Relaxed structures: P63/mmc ZrNi3(10-10) on Fm-3m TaN(100)

3 cells of ZrNi3(10-10) on 7 of TaN(100), with [1-21-3] along [01-3]; the film is strained by +2.6% and −2.2% in the plane and +0.0% along its normal. The learned potential PET-MAD placed the film on the substrate, for up to three pairs of terminations. DFT then relaxed up to 6 Å on each side of the interface, with the rest of the substrate held and the rest of the film rigid, and the same atoms of each slab alone.

The strained slab of P63/mmc ZrNi3(10-10) alone (54 Ni and 18 Zr atoms), relaxed in r2SCAN+rVV10:
72
Lattice="3.1032 6.2063 0 -9.3095 3.1032 0 0 0 25.6" pbc="T T F"
Ni -1.567 1.855 6.786
Ni -6.192 3.254 6.785
Ni -2.054 4.288 6.785
Ni 2.083 5.322 6.785
Ni -6.739 5.993 6.786
Ni -2.601 7.027 6.786
Ni -3.879 2.554 7.355
Ni 0.258 3.589 7.355
Ni -4.914 7.726 7.355
Zr -8.534 4.106 7.526
Zr -4.396 5.14 7.526
Zr -0.259 6.175 7.526
Zr -5.948 2.037 9.002
Zr -1.81 3.071 9.002
Zr -6.982 7.209 9.002
Ni -1.293 0.485 9.114
Ni -6.465 4.623 9.114
Ni -2.327 5.658 9.114
Ni 0.543 2.199 9.834
Ni -8.301 2.909 9.834
Ni -4.164 3.944 9.834
Ni -0.026 4.978 9.834
Ni -4.628 6.337 9.834
Ni -0.491 7.371 9.834
Ni -1.525 1.689 11.238
Ni -6.233 3.42 11.239
Ni -2.096 4.455 11.239
Ni 2.042 5.489 11.239
Ni -6.697 5.826 11.238
Ni -2.559 6.861 11.238
Ni -8.534 4.106 11.946
Ni -4.397 5.14 11.946
Ni -0.259 6.174 11.946
Zr -3.879 2.554 12.044
Zr 0.259 3.589 12.044
Zr -4.913 7.726 12.044
Zr -1.294 0.486 13.556
Zr -6.466 4.623 13.556
Zr -2.328 5.658 13.556
Ni -5.948 2.037 13.655
Ni -1.81 3.072 13.655
Ni -6.982 7.209 13.655
Ni -3.647 1.351 14.362
Ni 0.491 2.385 14.362
Ni -4.114 3.758 14.362
Ni 0.024 4.792 14.362
Ni -4.681 6.523 14.362
Ni -5.148 8.93 14.362
Ni -1.58 1.879 15.768
Ni -6.179 3.23 15.769
Ni -2.042 4.265 15.769
Ni 2.096 5.299 15.769
Ni -6.752 6.016 15.768
Ni -2.615 7.051 15.768
Ni -3.879 2.555 16.479
Ni 0.259 3.589 16.479
Ni -4.913 7.727 16.479
Zr -8.534 4.106 16.6
Zr -4.396 5.141 16.6
Zr -0.259 6.175 16.6
Zr -5.947 2.039 18.096
Zr -1.809 3.073 18.096
Zr -6.981 7.211 18.096
Ni -1.294 0.486 18.182
Ni -6.465 4.623 18.182
Ni -2.328 5.658 18.182
Ni 0.541 2.212 18.797
Ni -8.3 2.896 18.797
Ni -4.162 3.931 18.797
Ni -0.025 4.965 18.797
Ni -4.631 6.349 18.797
Ni -0.493 7.383 18.797

The interface (42 N, 54 Ni, 42 Ta and 18 Zr atoms), relaxed in r2SCAN+rVV10:
156
Lattice="3.1032 6.2063 0 -9.3095 3.1032 0 0 0 40.32" pbc="T T F"
N -6.484 3.003 7.437
N -3.381 3.003 7.437
N -0.277 3.003 7.437
N -6.484 6.106 7.437
N -3.381 6.106 7.437
N -0.277 6.106 7.437
N 2.826 6.106 7.437
Ta -1.831 1.448 7.798
Ta -8.037 4.551 7.798
Ta -4.934 4.551 7.798
Ta -1.831 4.551 7.798
Ta 1.272 4.551 7.798
Ta -4.934 7.654 7.798
Ta -1.831 7.654 7.798
Ta -6.444 3.025 9.723
Ta -3.341 3.025 9.723
Ta -0.238 3.025 9.723
Ta -6.444 6.128 9.723
Ta -3.341 6.128 9.723
Ta -0.238 6.128 9.723
Ta 2.865 6.128 9.723
N -1.789 1.476 9.974
N -7.995 4.58 9.974
N -4.892 4.58 9.974
N -1.789 4.58 9.974
N 1.314 4.58 9.974
N -4.892 7.683 9.974
N -1.789 7.683 9.974
N -6.507 3.011 11.978
N -3.404 3.011 11.978
N -0.301 3.011 11.978
N -6.507 6.114 11.978
N -3.404 6.114 11.978
N -0.301 6.114 11.978
N 2.802 6.114 11.978
Ta -1.844 1.462 12.189
Ta -8.05 4.565 12.189
Ta -4.947 4.565 12.189
Ta -1.844 4.565 12.189
Ta 1.259 4.565 12.189
Ta -4.947 7.668 12.189
Ta -1.844 7.668 12.189
Ta -9.256 3.138 14.17
Ta -6.17 3.125 14.155
Ta -3.042 3.128 14.171
Ta 0.05 3.138 14.176
Ta -6.195 6.271 14.171
Ta -3.05 6.252 14.172
Ta 0.049 6.251 14.154
N -4.638 4.696 14.416
N -4.623 1.585 14.469
N -1.502 1.58 14.468
N -7.727 4.681 14.512
N -1.524 4.687 14.487
N 1.577 4.707 14.499
N -4.629 7.775 14.473
N -0.037 6.245 16.335
N -6.195 3.001 16.404
N -3.169 3.1 16.415
N 0.016 3.078 16.436
Ta -4.841 4.622 16.543
N -3.193 6.193 16.452
N -6.24 6.321 16.529
N -6.211 9.291 16.513
Ta -1.59 1.502 16.678
Ta -7.694 4.617 16.702
Ta -1.551 4.699 16.664
Ta 1.408 4.713 16.733
Ta -1.57 7.678 16.684
Ta -4.656 7.812 16.722
Ta -2.969 3.268 18.582
N -4.588 4.748 18.62
Ta -0.169 2.998 18.674
Ta -6.298 3.189 18.722
Ta -0.113 0.093 18.774
N -4.582 1.745 18.801
Ta -6.33 6.035 18.808
Ta -2.893 6.201 18.765
N -4.717 7.721 18.813
N -1.705 1.533 18.932
N 1.498 4.544 18.905
Ta -0.043 6.159 18.857
N -7.898 4.652 19.044
N -1.483 4.618 19.144
Ni -4.371 4.862 20.493
Ni -1.986 4.178 20.947
Ni -8.153 4.424 20.899
Zr -4.181 2.152 20.971
Zr -4.682 7.82 20.995
Zr 1.094 4.121 21.072
Ni -0.374 6.08 21.462
Ni -2.668 6.33 21.535
Ni -1.027 2.153 21.65
Ni -6.037 3.586 21.674
Ni -6.191 5.88 21.722
Ni 2.429 6.074 21.769
Ni -3.74 4.17 22.84
Ni 1.04 2.479 23.131
Ni -7.878 3.165 23.141
Ni -3.027 1.487 23.193
Ni -4.215 6.566 23.228
Ni 0.584 5.252 23.354
Ni -1.788 5.951 23.747
Zr -1.335 3.437 23.818
Ni -0.777 0.845 23.934
Zr -5.484 2.25 23.906
Ni -5.974 4.819 23.864
Zr -6.473 7.465 23.936
Zr -3.88 5.362 25.43
Ni -3.371 2.823 25.516
Ni 0.749 3.858 25.546
Zr -8.027 4.381 25.477
Zr 0.235 6.466 25.511
Ni -4.41 7.974 25.548
Ni -1.071 2.132 26.251
Ni -5.675 3.51 26.251
Ni -1.537 4.544 26.251
Ni 2.6 5.579 26.251
Ni -6.243 6.269 26.251
Ni -2.105 7.304 26.251
Ni -3.139 1.616 27.659
Ni 0.999 2.65 27.659
Ni -7.743 2.994 27.659
Ni -3.605 4.028 27.659
Ni 0.532 5.062 27.659
Ni -4.173 6.788 27.659
Zr -0.785 0.753 28.443
Ni -5.441 2.305 28.37
Ni -1.303 3.339 28.37
Zr -5.957 4.891 28.443
Zr -1.819 5.925 28.443
Ni -6.475 7.477 28.37
Zr -3.371 2.823 30.019
Zr 0.767 3.858 30.019
Ni -8.026 4.375 30.042
Ni -3.888 5.409 30.042
Ni 0.249 6.444 30.042
Zr -4.405 7.995 30.019
Ni -1.017 1.988 30.754
Ni -5.723 3.658 30.753
Ni -1.586 4.692 30.753
Ni 2.552 5.727 30.753
Ni -6.189 6.125 30.754
Ni -2.052 7.16 30.754
Ni -3.086 1.416 32.215
Ni 1.051 2.451 32.215
Ni -7.79 3.196 32.214
Ni -3.652 4.23 32.214
Ni 0.485 5.265 32.214
Ni -4.121 6.588 32.215
Ni -0.784 0.752 32.772
Ni -5.956 4.89 32.772
Ni -1.819 5.924 32.772
Zr -5.437 2.307 32.928
Zr -1.3 3.341 32.928
Zr -6.472 7.479 32.928

The strained slab of P63/mmc ZrNi3(10-10) alone (54 Ni and 18 Zr atoms), relaxed in r2SCAN+rVV10:
72
Lattice="3.1032 6.2063 0 -9.3095 3.1032 0 0 0 25.6" pbc="T T F"
Zr -3.55 2.753 6.822
Zr 0.588 3.788 6.822
Zr -4.584 7.925 6.822
Ni -8.205 4.305 7.005
Ni -4.067 5.339 7.005
Ni 0.071 6.374 7.005
Ni -1.199 1.866 7.535
Ni -5.901 3.64 7.535
Ni -1.763 4.675 7.535
Ni 2.374 5.709 7.535
Ni -6.371 6.003 7.535
Ni -2.233 7.038 7.535
Ni -3.266 1.405 9.006
Ni 0.872 2.439 9.006
Ni -7.973 3.067 9.007
Ni -3.835 4.101 9.007
Ni 0.302 5.136 9.007
Ni -4.3 6.577 9.006
Ni -0.965 0.684 9.709
Zr -5.619 2.236 9.737
Zr -1.482 3.27 9.737
Ni -6.137 4.822 9.709
Ni -1.999 5.856 9.709
Zr -6.654 7.408 9.737
Zr -8.206 4.304 11.308
Zr -4.068 5.338 11.308
Zr 0.07 6.373 11.308
Ni -3.551 2.753 11.387
Ni 0.587 3.787 11.387
Ni -4.585 7.925 11.387
Ni -1.249 2.063 12.097
Ni -5.853 3.441 12.097
Ni -1.716 4.476 12.097
Ni 2.422 5.51 12.097
Ni -6.421 6.201 12.097
Ni -2.283 7.235 12.097
Ni -3.317 1.547 13.505
Ni 0.82 2.581 13.505
Ni -7.921 2.925 13.505
Ni -3.784 3.959 13.505
Ni 0.354 4.994 13.505
Ni -4.352 6.719 13.505
Ni -5.619 2.236 14.216
Ni -1.481 3.271 14.216
Ni -6.653 7.408 14.216
Zr -0.963 0.685 14.29
Zr -6.135 4.822 14.29
Zr -1.998 5.857 14.29
Zr -3.549 2.755 15.865
Zr 0.589 3.789 15.865
Ni -8.204 4.306 15.888
Ni -4.067 5.341 15.888
Ni 0.071 6.375 15.888
Zr -4.583 7.926 15.865
Ni -1.196 1.919 16.6
Ni -5.901 3.589 16.599
Ni -1.764 4.624 16.599
Ni 2.374 5.658 16.599
Ni -6.367 6.057 16.6
Ni -2.23 7.091 16.6
Ni -3.265 1.347 18.062
Ni 0.873 2.382 18.062
Ni -7.968 3.127 18.061
Ni -3.83 4.161 18.061
Ni 0.307 5.196 18.061
Ni -4.299 6.519 18.062
Ni -0.963 0.684 18.619
Ni -6.134 4.821 18.619
Ni -1.997 5.856 18.619
Zr -5.615 2.238 18.774
Zr -1.478 3.273 18.774
Zr -6.65 7.41 18.774
